Relaxed structures: Ibam SiS2(010) on Cm InGa3N4(010) [wurtzite (11-20)]

2 cells of SiS2(010) on 1 of InGa3N4(010), with [100] along [001]; the film is strained by +1.8% and −3.5% in the plane and +0.9% along its normal. The learned potential PET-MAD placed the film on the substrate, for up to three pairs of terminations. DFT then relaxed up to 6 Å on each side of the interface, with the rest of the substrate held and the rest of the film rigid, and the same atoms of each slab alone.

The strained slab of Ibam SiS2(010) alone (32 S and 16 Si atoms), relaxed in r2SCAN+rVV10:
48
Lattice="5.6767 0 0 0.0513 10.6655 0 0 0 30.24" pbc="T T F"
S 1.046 6.204 6.598
S 3.123 3.337 6.725
S 3.258 8.965 6.829
S 0.66 0.785 6.947
Si 2.087 4.82 7.822
Si 2.158 7.49 7.872
Si 1.888 2.157 7.996
Si 1.981 10.153 8.049
S 3.352 6.105 8.944
S 0.8 3.641 9.04
S 0.912 8.678 9.122
S 3.027 0.861 9.232
S 0.327 0.82 11.678
S 3.643 3.495 11.678
S 0.352 6.153 11.678
S 3.668 8.828 11.678
Si 4.823 2.157 12.824
Si 4.835 4.824 12.82
Si 4.849 7.49 12.824
Si 4.861 10.157 12.82
S 3.63 0.829 13.966
S 0.334 3.488 13.97
S 3.656 6.162 13.966
S 0.36 8.82 13.97
S 0.791 0.829 16.468
S 3.178 3.486 16.468
S 0.817 6.161 16.468
S 3.203 8.819 16.468
Si 1.984 2.158 17.61
Si 1.997 4.823 17.614
Si 2.01 7.491 17.61
Si 2.023 10.156 17.614
S 3.16 0.821 18.76
S 0.804 3.496 18.756
S 3.185 6.154 18.76
S 0.83 8.829 18.756
S 0.313 0.818 21.319
S 3.653 3.494 21.323
S 0.339 6.15 21.319
S 3.679 8.827 21.323
Si 4.824 2.156 22.477
Si 4.835 4.823 22.476
Si 4.85 7.489 22.477
Si 4.86 10.156 22.476
S 3.648 0.829 23.642
S 0.322 3.486 23.639
S 3.674 6.162 23.642
S 0.348 8.819 23.639
